Relaxed point defects in ScSnZr2N2 (P63/mmc)

Each is one defect in a periodic cell, named by the atoms that it adds and removes. Nearby atoms may have rearranged, and its site needn't be the most stable one. Unless it was free, the lattice is the bulk crystal's, which may come from another functional.

One N vacancy (N35Sc18Sn18Zr36), relaxed in r2SCAN:
107
Lattice="-9.7417 0 0 4.8708 -8.4365 0 0 0 19.9546" pbc="T T T"
Sc 4.871 -8.435 0.002
Sc -3.248 -5.625 0.002
Sc 0 -5.624 0.005
Sc 3.248 -5.625 0.002
Sc -4.871 -2.811 0.002
Sc -1.623 -2.812 0.005
Sc 1.623 -2.812 0.005
Sc -6.494 0 0.002
Sc -3.248 0 0.002
N -3.248 -7.499 1.296
N 0 -7.499 1.295
N 3.248 -7.499 1.296
N -4.871 -4.687 1.296
N -1.624 -4.687 1.296
N 1.624 -4.687 1.296
N -6.495 -1.875 1.295
N -3.247 -1.875 1.295
N 0 -1.874 1.296
Zr -4.871 -6.562 2.577
Zr -1.625 -6.562 2.577
Zr 1.625 -6.562 2.577
Zr -6.494 -3.75 2.577
Zr -3.248 -3.75 2.577
Zr 0 -3.75 2.576
Zr -8.119 -0.937 2.577
Zr -4.871 -0.937 2.574
Zr -1.623 -0.937 2.577
Sn -4.871 -8.429 4.992
Sn -6.488 -5.628 4.992
Sn -3.254 -5.628 4.992
Sn 0 -5.62 4.985
Sn -4.871 -2.808 4.985
Sn -1.619 -2.815 4.985
Sn 1.619 -2.815 4.985
Sn -6.491 -0.002 4.985
Sn -3.251 -0.002 4.985
Zr -4.871 -6.562 7.437
Zr -1.617 -6.566 7.395
Zr 1.617 -6.566 7.395
Zr -6.494 -3.741 7.395
Zr -3.247 -3.741 7.395
Zr 0 -3.75 7.401
Zr -8.111 -0.941 7.395
Zr -4.871 -0.937 7.415
Zr -1.631 -0.941 7.395
N -3.254 -7.495 8.707
N 0 -7.504 8.677
N 3.254 -7.495 8.707
N -4.871 -4.695 8.707
N -1.636 -4.694 8.684
N 1.636 -4.694 8.684
N -6.49 -1.872 8.677
N -3.251 -1.872 8.677
N 0 -1.861 8.684
Sc -3.172 -5.581 9.924
Sc 3.172 -5.581 9.924
Sc 0 -0.087 9.924
Sc -1.627 -8.435 9.976
Sc 1.627 -8.435 9.976
Sc 0 -5.635 9.982
Sc -8.109 -2.807 9.982
Sc -4.871 -2.816 9.976
Sc -1.633 -2.807 9.982
N -1.616 -6.566 11.269
N 1.616 -6.566 11.269
N -6.495 -3.741 11.269
N -3.247 -3.741 11.269
N 0 -3.75 11.282
N -8.111 -0.942 11.269
N -4.871 -0.937 11.285
N -1.631 -0.942 11.269
Zr -1.639 -4.696 12.529
Zr 1.639 -4.696 12.529
Zr 0 -1.858 12.529
Zr -3.198 -7.528 12.571
Zr 0 -7.511 12.563
Zr 3.198 -7.528 12.571
Zr -4.871 -4.63 12.571
Zr -6.484 -1.869 12.563
Zr -3.258 -1.869 12.563
Sn -4.871 -8.43 14.969
Sn -6.488 -5.628 14.969
Sn -3.253 -5.628 14.969
Sn 0 -5.614 14.966
Sn -4.871 -2.807 14.979
Sn -1.615 -2.817 14.966
Sn 1.615 -2.817 14.966
Sn -6.49 -0.003 14.979
Sn -3.252 -0.003 14.979
Zr -3.246 -7.5 17.383
Zr 0 -7.495 17.386
Zr 3.246 -7.5 17.383
Zr -4.871 -4.686 17.383
Zr -1.622 -4.686 17.388
Zr 1.622 -4.686 17.388
Zr -6.498 -1.877 17.386
Zr -3.244 -1.877 17.386
Zr 0 -1.877 17.388
N -4.871 -6.562 18.662
N -1.625 -6.561 18.66
N 1.625 -6.561 18.66
N -6.494 -3.751 18.66
N -3.248 -3.751 18.66
N 0 -3.75 18.664
N -8.119 -0.936 18.66
N -4.871 -0.937 18.662
N -1.622 -0.936 18.66
